Relaxed structures: amorphous Hf50Sr50 oxynitride with 38% N

A learned potential made each cell by melting and quenching, and DFT then relaxed it at 0 K.

A cell of the glass, with its volume free (Hf23N22O36Sr23), relaxed in r2SCAN+rVV10:
104
Lattice="12.0879 0 0 0 12.0879 0 0 0 12.0879" pbc="T T T"
O 3.184 4.157 0.037
N 1.573 6.997 0.083
Hf 7.55 9.176 0.287
Sr 1.633 0.303 0.453
Hf 10.871 2.43 0.507
O 6.99 3.049 0.648
Sr 8.19 5.971 0.581
O 5.916 10.567 0.619
Sr 4.644 2.183 0.841
O 9.327 8.175 0.763
Hf 3.03 5.891 1.012
Sr 10.264 10.963 1.026
N 4.919 6.513 1.223
O 11.536 0.829 1.447
O 0.045 3.922 1.733
N 2.006 10.079 1.733
O 7.947 0.025 1.929
O 9.606 3.169 2.173
O 2.289 1.735 2.309
Sr 0.374 7.649 2.388
O 7.179 9.062 2.359
Hf 5.683 7.592 2.745
N 2.165 5.624 2.832
Hf 6.24 11.025 2.758
Hf 8.349 1.763 2.945
O 7.312 6.293 2.932
N 5.207 0.735 3.017
Hf 1.741 3.6 2.955
Sr 5.577 4.394 3.169
O 4.759 9.552 3.185
Sr 9.123 8.008 3.287
Hf 10.872 4.215 3.423
O 10.871 6.177 3.403
Hf 2.805 9.909 3.52
O 10.183 10.237 3.452
Sr 0.012 0.451 3.779
Hf 3.56 1.214 3.988
O 3.533 3.323 4.009
N 4.821 6.68 4.33
N 1.828 8.314 4.31
N 9.626 1.144 4.407
N 7.265 2.713 4.388
O 2.347 11.692 4.365
N 0.453 3.409 4.494
Hf 2.84 6.594 4.554
N 7.144 11.365 4.561
Hf 9.156 11.268 4.805
O 10.019 4.051 5.221
Hf 6.27 1.027 5.299
Sr 7.796 5.268 5.274
O 9.107 7.218 5.655
N 4.302 1.172 5.932
Sr 11.582 6.764 5.916
O 11.98 11.659 5.945
Hf 8.888 2.399 6.082
O 2.715 6.202 6.526
Hf 11.917 3.378 6.551
Sr 3.62 3.658 6.593
Sr 5.23 6.891 6.744
N 9.304 10.461 6.683
O 5.884 4.667 6.791
Sr 2.001 0.174 6.854
N 7.319 1.426 7.024
Hf 8.775 8.537 7.072
O 10.556 2.078 7.211
O 6.778 8.604 7.238
Hf 11.358 10.314 7.233
O 8.434 4.017 7.298
O 1.402 2.608 7.473
O 11.607 5.021 7.571
O 10.886 8.302 7.591
O 1.321 9.941 7.886
Hf 6.685 3.502 8.301
Sr 5.225 0.704 8.599
Sr 2.541 7.964 8.552
O 4.668 3.097 8.749
Sr 8.541 11.887 8.732
Sr 9.431 5.523 8.842
O 4.827 7.49 9.047
O 8.541 7.933 8.99
N 11.093 11.129 9.023
Hf 6.49 8.614 9.326
Sr 11.405 1.526 9.401
O 1.547 0.515 9.636
N 6.027 10.595 9.677
Hf 0.974 10.755 9.721
O 7.18 1.891 9.752
N 7.33 4.649 9.888
Sr 2.679 2.587 10.06
Sr 10.259 8.955 10.381
N 2.827 9.778 10.511
Sr 5.316 5.82 10.749
Hf 8.14 3.152 11.087
Hf 4.59 10.75 11.121
N 4.197 0.608 11.184
N 6.826 7.786 11.212
N 9.552 1.593 11.334
O 0.348 2.647 11.308
O 8.624 10.471 11.282
O 9.863 4.435 11.494
N 0.135 9.999 11.496
Sr 0.18 5.011 11.59
Sr 7.254 0.322 11.704
Hf 1.791 9.055 12.083

A cell of the glass, with its volume free (Hf23N22O36Sr23), relaxed in r2SCAN+rVV10:
104
Lattice="11.9008 0 0 0 11.9008 0 0 0 11.9008" pbc="T T T"
O 3.519 8.966 0.006
O 3.242 2.921 0.224
Sr 2.077 0.561 0.854
Sr 7.045 4.821 0.895
O 0.125 1.844 1.002
N 10.058 7.407 0.972
O 1.642 5.175 1.089
N 7.171 7.561 1.298
Hf 10.641 9.293 1.282
O 4.304 6.319 1.371
Hf 3.613 4.523 1.55
Sr 2.266 7.823 1.693
O 5.352 11.211 1.73
Hf 5.818 1.365 1.967
Sr 10.902 5.124 1.977
O 5.448 3.485 2.093
O 2.128 10.439 2.295
Sr 10.136 1.124 2.402
O 8.534 5.107 2.741
Hf 8.686 7.074 2.706
O 7.59 0.953 2.76
Sr 1.081 3.314 2.909
Sr 7.226 10.089 2.875
O 10.043 10.243 2.983
Hf 3.841 10.957 3.114
Sr 5.409 7.136 3.316
N 4.326 1.082 3.51
O 3.209 4.388 3.472
O 10.677 6.928 3.69
O 10.725 3.023 3.786
O 2.284 7.165 3.988
N 1.225 1.334 4.055
N 4.705 9.359 4.087
Sr 0.395 10.95 4.094
N 7.737 7.833 4.264
Sr 5.512 3.513 4.589
Hf 0.302 6.901 4.954
Sr 9.415 4.707 5.054
Hf 2.867 1.178 5.174
Hf 2.814 8.794 5.232
N 2.885 10.938 5.169
Sr 8.126 0.804 5.292
N 0.745 4.9 5.266
O 0.606 8.964 5.288
Sr 9.515 9.18 5.294
Hf 11.662 1.99 5.405
Hf 2.855 5.193 5.437
O 4.764 5.907 5.379
N 10.563 0.379 5.559
O 7.68 3.154 5.755
O 7.029 10.524 5.78
O 3.5 3.202 5.926
Hf 5.035 10.482 5.89
O 2.061 7.279 6.44
Sr 6.448 7.356 6.445
O 4.68 0.543 6.554
N 10.997 6.726 6.68
O 10.694 3.379 6.814
N 1.498 1.505 6.872
N 4.171 8.923 6.92
O 8.491 8.346 7.322
Hf 0.159 4.836 7.376
N 2.433 5.107 7.609
O 7.649 1.125 7.678
Sr 0.441 8.729 7.706
Hf 2.552 2.997 7.833
Hf 8.197 3.14 7.761
N 8.187 5.29 7.89
Hf 3.302 7.036 8.041
Hf 5.634 1.35 8.122
Hf 9.537 6.891 8.081
Sr 2.752 11.6 8.278
Sr 11.165 1.24 8.361
Sr 7.664 10.274 8.402
O 5.217 6.561 8.676
O 0.778 3.375 8.828
N 6.408 3.206 8.926
N 3.83 2.018 9.091
O 10.984 5.6 9.079
O 5.829 11.638 9.153
Hf 6.576 5.233 9.313
O 0.612 10.562 9.285
O 9.679 11.404 9.287
O 10.411 8.304 9.443
N 9.394 2.775 9.476
N 2.17 7.898 9.459
Hf 9.63 4.605 10.175
Hf 10.733 10.08 10.273
Sr 8.079 0.98 10.436
O 6.871 8.928 10.472
N 8.064 5.957 10.659
Hf 2.03 9.573 10.73
O 2.883 11.379 10.705
Hf 4.81 2.801 10.764
O 5.327 4.755 11.011
Sr 0.064 6.812 10.975
Sr 0.95 3.373 11.234
Sr 5.034 7.35 11.204
Sr 5.218 10.787 11.282
Hf 8.272 7.972 11.577
O 10.849 4.597 11.672
N 5.987 1.535 11.786
N 9.349 9.981 11.848
N 0.336 9.322 11.85

A cell of the glass, with its volume free (Hf23N22O36Sr23), relaxed in r2SCAN+rVV10:
104
Lattice="11.8735 0 0 0 11.8735 0 0 0 11.8735" pbc="T T T"
N 1.411 9.014 0.177
N 9.245 10.678 0.285
Sr 0.104 10.955 0.312
O 6.971 1.257 0.412
O 8.741 3.053 0.393
O 5.755 3.932 0.377
O 3.639 6.79 0.44
Hf 9.078 0.805 0.503
Hf 10.582 3.878 0.497
Hf 2.123 5.362 0.493
Sr 5.224 11.476 0.947
Hf 4.052 2.927 1.029
N 2.792 1.14 1.09
N 11.113 1.391 1.105
O 0.684 3.854 1.084
Sr 5.692 7.741 1.122
O 7.965 7.017 1.405
O 10.748 8.282 1.606
O 1.013 6.478 1.747
Hf 9.772 6.541 2.149
O 6.265 9.779 2.161
N 3.179 4.273 2.301
Sr 2.444 8.668 2.252
Sr 8.589 9.536 2.293
O 10.105 4.547 2.435
O 4.994 2.128 2.701
Sr 7.393 2.794 2.674
O 0.645 11.283 2.808
Hf 2.48 0.237 2.894
N 8.886 0.722 2.894
Hf 10.955 0.898 3.124
Sr 0.499 4.447 3.341
N 3.811 10.681 3.407
O 5.128 7.696 3.626
Hf 3.803 3.221 3.932
N 9.501 7.243 4.008
Sr 11.329 9.063 4.009
Hf 5.465 9.605 4.009
Sr 3.196 6.309 4.061
O 1.546 8.082 4.34
O 2.733 1.453 4.434
O 11.483 2.364 4.377
Sr 7.196 6.177 4.379
O 7.456 10.103 4.598
O 10.543 11.405 4.734
Hf 8.217 0.038 4.773
O 7.849 3.954 4.919
N 5.089 4.492 4.851
O 2.309 4.166 5.192
N 6.637 1.203 5.258
Sr 4.35 0.205 5.934
Hf 6.319 3.093 5.936
Sr 9.677 2.9 6.119
O 5.01 9.563 6.096
Sr 1.281 2.149 6.195
Sr 2.412 9.093 6.177
Sr 10.333 6.678 6.279
O 3.313 6.644 6.586
O 4.292 2.536 6.706
Hf 3.738 4.566 6.707
O 8.919 11.795 6.724
N 10.72 9.268 6.826
Hf 10.932 11.282 6.751
O 1.217 11.446 6.778
Sr 8.201 9.254 6.884
O 7.769 6.74 7.035
Sr 5.429 7.394 7.214
O 11.168 1.569 7.518
O 7.623 2.994 7.513
O 5.655 4.921 7.602
O 9.708 4.782 7.688
N 0.395 6.933 7.807
Hf 7.74 4.929 8.048
N 2.62 4.556 8.38
O 3.664 11.729 8.379
Sr 7.414 0.749 8.487
Hf 2.242 6.561 8.494
Hf 11.737 8.72 8.606
Hf 1.765 11.226 8.753
O 11.294 10.981 8.916
N 1.962 9.198 8.977
Sr 3.56 2.182 9.193
N 7.606 9.983 9.211
O 4.162 7.388 9.278
Sr 5.084 9.913 9.263
Sr 11.507 5.063 9.362
Hf 11.13 1.355 9.521
O 5.859 2.222 9.786
O 7.418 4.911 10.017
N 9.277 0.739 10.2
N 1.242 0.772 10.173
Sr 4.718 5.131 10.155
Hf 9.344 10.417 10.169
N 10.577 8.517 10.288
N 11.444 3.018 10.591
N 1.533 6.511 10.62
Sr 8.572 7.028 10.866
Hf 2.838 8.284 10.91
Hf 7.048 2.979 11.15
N 2.855 3.562 11.338
O 4.456 9.451 11.496
Hf 1.25 2.22 11.769
N 10.472 5.837 11.787
Hf 11.785 7.565 11.831

A cell of the glass, with its volume free (Hf23N22O36Sr23), relaxed in r2SCAN+rVV10:
104
Lattice="11.986 0 0 0 11.986 0 0 0 11.986" pbc="T T T"
O 7.07 2.939 0.041
N 10.412 3.115 0.05
N 4.203 4.804 0.207
Hf 0.644 8.001 0.177
N 1.27 3.901 0.251
Sr 6.011 0.52 0.616
Hf 0.111 1.918 0.625
Sr 9.56 10.439 0.644
Sr 2.749 10.922 0.733
Sr 8.522 7.206 0.803
O 10.762 8.34 0.907
Hf 11.653 5.089 0.987
Hf 8.711 3.762 1.103
N 4.381 8.373 1.281
O 6.989 10.011 1.283
O 3.58 2.628 1.584
O 7.048 5.234 1.619
O 1.516 8.934 1.8
Hf 2.55 4.545 1.945
O 9.868 5.289 2.032
N 1.116 6.208 2.009
Hf 2.935 7.599 2.544
O 0.054 2.153 2.555
Hf 5.577 9.372 2.61
Sr 5.467 3.766 2.82
O 3.894 5.813 2.813
O 1.61 11.615 2.781
N 8.178 2.843 2.852
O 9.884 10.238 2.975
N 4.502 10.978 3.115
Sr 11.458 8.232 3.231
Sr 11.407 0.097 3.727
Sr 2.654 1.628 3.721
O 2.205 3.941 3.754
Sr 8.182 5.375 3.909
O 6.97 8.632 4.012
Hf 2.508 10.346 4.044
N 3.493 8.454 4.202
Hf 8.342 10.168 4.218
Sr 11.855 3.838 4.384
N 7.368 11.903 4.492
Hf 7.606 1.996 4.563
N 5.25 1.815 4.736
O 0.532 9.793 4.747
Hf 5.232 11.768 5.046
Sr 3.015 5.933 5.32
N 6.867 3.903 5.421
N 3.001 11.636 5.49
O 9.827 5.743 5.593
N 0.667 1.943 5.918
O 0.814 5.446 5.89
N 9.293 9.855 5.929
O 9.043 1.924 6.046
O 11.214 11.855 6.316
Hf 5.38 2.979 6.372
Sr 5.145 8.588 6.42
Hf 11.359 9.805 6.403
Sr 8.617 7.627 6.614
Hf 1.468 0.18 6.717
O 3.891 4.178 6.768
N 5.684 11.02 6.883
Hf 10.84 1.792 7.027
Hf 11.319 5.912 7.031
Sr 7.987 11.748 7.215
Sr 8.405 4.132 7.324
O 3.408 7.293 7.313
N 11.296 7.959 7.3
O 10.879 3.817 7.434
Sr 1.723 3.478 7.628
O 0.86 10.439 7.744
N 6.63 7.08 7.924
O 6.24 2.029 7.984
O 2.276 0.979 8.308
Sr 1.691 8.242 8.499
Sr 4.542 5.724 8.62
O 9.371 6.175 8.579
O 0.573 5.57 8.783
Sr 4.465 0.165 8.87
N 10.835 1.116 8.96
O 8.696 2.873 9.482
O 6.491 4.448 9.649
Hf 7.565 6.611 9.584
Sr 10.579 8.07 9.714
O 2.756 3.906 9.83
Hf 6.811 2.41 9.899
Sr 10.398 4.474 9.903
Sr 0.667 11.734 9.95
Hf 1.508 5.358 10.536
O 8.361 8.291 10.517
O 7.769 0.584 10.577
Hf 9.72 1.382 10.609
O 4.908 1.985 10.712
O 0.517 9.341 10.733
N 2.412 7.13 10.851
N 5.863 6.832 10.955
Sr 6.172 9.408 10.989
O 4.606 11.137 11.152
O 8.376 5.336 11.359
N 11.682 6.221 11.363
Hf 3.216 2.783 11.496
O 1.894 1.211 11.658
Hf 6.267 4.87 11.71
N 10.952 0.342 11.908
Hf 4.123 6.85 11.903

A cell of the glass, with its volume free (Hf23N22O36Sr23), relaxed in r2SCAN+rVV10:
104
Lattice="11.952 0 0 0 11.952 0 0 0 11.952" pbc="T T T"
O 5.374 0.409 0.156
Hf 11.937 7.761 0.358
Sr 2.999 4.952 0.539
Sr 8.934 5.307 0.511
Sr 8.658 9.42 0.452
Sr 2.808 1.205 0.627
Sr 6.003 2.964 0.716
O 4.904 9.556 0.735
O 0.701 9.634 0.904
Sr 11.135 1.24 1.003
O 5.275 5.407 1.169
N 1.363 6.756 1.409
O 9.826 11.27 1.609
O 10.318 8.151 1.74
O 7.565 7.082 1.971
Hf 5.573 11.486 1.99
Sr 2.757 9.015 2.083
O 3.484 11.336 2.131
O 7.213 10.39 2.152
N 6.926 1.142 2.31
N 1.45 3.882 2.404
O 1.113 0.703 2.642
N 4.088 2.346 2.662
O 6.937 3.843 2.843
Hf 0.437 5.585 2.84
Hf 8.578 0.083 2.943
N 10.31 5.367 2.91
Hf 6.181 5.637 2.987
Sr 11.502 10.115 2.981
O 9.787 1.664 3.225
Hf 9.285 7.04 3.158
Hf 2.889 0.651 3.555
Hf 3.069 3.802 3.618
Hf 5.911 2.088 3.73
Sr 6.948 8.99 3.979
Sr 11.89 2.26 4.099
N 4.467 5.245 4.109
O 4.487 8.953 4.074
N 5.159 0.105 4.215
Sr 8.954 3.732 4.464
N 7.608 6.296 4.558
O 1.025 8.922 4.602
N 1.032 6.02 4.731
N 8.396 10.991 4.723
N 9.849 8.266 4.826
O 2.432 2.43 5.004
N 2.518 11.514 5.207
Sr 3.168 7.177 5.281
Hf 4.314 10.477 5.303
O 6.793 2.591 5.457
Hf 11.65 7.394 5.624
O 11.366 11.136 5.725
Hf 9.614 10.135 6.018
N 11.053 3.065 6.275
Sr 5.668 4.695 6.328
Hf 8.541 7.009 6.272
Hf 1.128 10.108 6.271
Sr 6.951 0.336 6.379
Sr 1.463 4.389 6.569
Hf 2.788 1.185 6.72
N 10.234 6.11 6.701
O 3.032 9.337 6.805
O 5.519 10.192 6.921
N 0.193 8.533 7.221
O 8.506 8.839 7.31
O 4.548 0.559 7.355
O 3.385 5.638 7.409
O 9.115 11.553 7.496
Sr 11.19 0.954 7.562
O 7.138 6.229 7.573
Hf 10.598 4.315 7.736
N 1.758 11.769 7.932
N 2.539 2.719 8.036
Hf 3.74 10.678 8.277
Sr 6.347 8.412 8.477
O 0.262 5.163 8.59
O 8.765 4.124 8.696
N 5.537 3.978 8.784
Sr 2.289 7.497 8.841
Hf 3.605 4.346 9.112
Sr 10.651 7.662 9.121
O 10.862 2.725 9.213
Hf 7.105 5.093 9.331
Hf 8.586 10.998 9.361
Sr 5.601 1.646 9.625
N 4.207 9.207 9.625
Hf 2.264 1.434 9.68
O 8.23 0.969 9.944
N 3.687 11.933 10.041
Hf 9.128 2.721 10.213
O 6.848 10.302 10.16
N 9.999 10.085 10.279
O 3.436 5.93 10.361
O 7.088 6.78 10.373
O 0.67 8.155 10.457
Sr 0.511 10.526 10.561
N 3.245 2.954 10.753
Sr 0.139 4.287 10.805
O 0.833 1.041 11.043
O 7.523 3.799 10.961
Hf 4.989 10.557 10.981
O 10.732 6.324 11.343
Sr 5.185 7.274 11.624
O 10.114 3.157 11.846

A cell of the glass, with its volume free (Hf23N22O36Sr23), relaxed in r2SCAN+rVV10:
104
Lattice="11.8918 0 0 0 11.8918 0 0 0 11.8918" pbc="T T T"
Sr 6.072 1.896 0.145
N 5.8 8.398 0.185
Hf 10.796 6.986 0.269
Sr 2.2 4.964 0.354
Sr 1.107 9.828 0.872
N 8.808 7.429 0.976
N 10.432 5.143 1.2
Sr 3.143 0.843 1.258
Hf 8.788 0.235 1.401
Sr 5.242 5.068 1.435
Sr 11.646 2.985 1.467
O 3.436 6.825 1.468
N 7.846 10.348 1.533
Hf 8.567 5.477 1.732
O 11.691 8.013 1.799
Hf 4.573 8.517 1.857
O 4.496 2.805 2.041
O 3.926 10.409 2.019
O 10.352 1.045 2.471
N 7.505 1.25 2.501
Hf 8.06 8.544 2.543
O 1.407 1.809 2.622
O 1.576 4.866 2.646
O 8.034 3.99 3.109
N 6.13 8.221 3.138
O 0.829 11.053 3.174
Hf 2.7 6.354 3.501
O 8.776 6.701 3.525
Sr 6.275 11.004 3.515
Hf 8.962 2.32 3.653
Sr 11.26 5.517 3.804
O 3.543 8.179 3.798
Sr 5.913 2.753 3.939
Sr 11.333 9.304 3.95
Hf 0.133 0.909 3.975
Sr 2.728 3.085 3.96
O 10.866 2.922 4.205
N 4.384 5.438 4.176
N 8.752 9.452 4.325
Sr 2.91 10.687 4.262
O 4.858 0.688 4.71
Hf 5.344 7.193 4.793
O 1.558 6.144 5.17
O 8.136 1.908 5.367
Hf 8.815 7.723 5.361
O 10.855 11.826 5.369
N 1.361 1.554 5.578
N 10.741 7.12 5.669
O 7.014 6.896 5.883
O 5.094 10.049 5.896
N 1.606 9.116 6.002
Sr 8.723 11.273 6.177
O 4.338 7.464 6.508
Hf 0.66 7.43 6.583
Hf 4.973 0.2 6.661
Sr 10.846 2.391 6.84
Sr 3.345 5.285 6.871
Hf 3.492 9.285 6.944
Sr 0.263 10.841 7.183
Hf 2.317 1.497 7.331
N 4.343 2.084 7.336
N 3.115 11.416 7.309
O 8.81 8.491 7.382
Sr 7.051 2.827 7.465
O 6.714 0.03 7.75
Sr 9.45 6.028 7.91
Sr 6.434 8.447 7.899
O 11.573 8.618 8.164
N 1.548 6.551 8.309
O 11.027 4.334 8.415
O 5.031 4.716 8.386
N 9.097 1.758 8.493
O 9.737 10.962 8.594
O 0.83 0.783 8.735
N 2.086 3.331 8.681
O 7.969 4.542 8.817
O 4.224 9.104 8.758
Hf 9.658 8.944 9.216
Hf 8.173 0.277 9.274
Hf 4.179 3.07 9.278
Hf 0.77 4.867 9.299
O 6.368 6.833 9.65
O 6.166 2.719 9.827
Hf 0.818 7.999 9.804
Hf 6.386 4.853 9.988
Sr 3.55 11.03 9.996
N 9.579 7.09 10.175
N 7.856 9.412 10.155
Hf 1.51 1.887 10.337
Sr 9.458 3.457 10.315
Sr 4.1 7.324 10.404
Sr 11.016 11.678 10.513
O 2.241 9.01 10.739
N 3.424 1.833 10.786
O 11.276 9.258 10.787
N 0.564 6.326 10.924
O 4.415 4.756 10.989
O 0.468 3.449 11.051
Hf 7.745 7.36 11.103
N 8.602 0.713 11.323
O 5.445 11.582 11.342
O 1.097 0.362 11.673
Hf 6.739 10.159 11.686
N 7.353 5.149 11.885
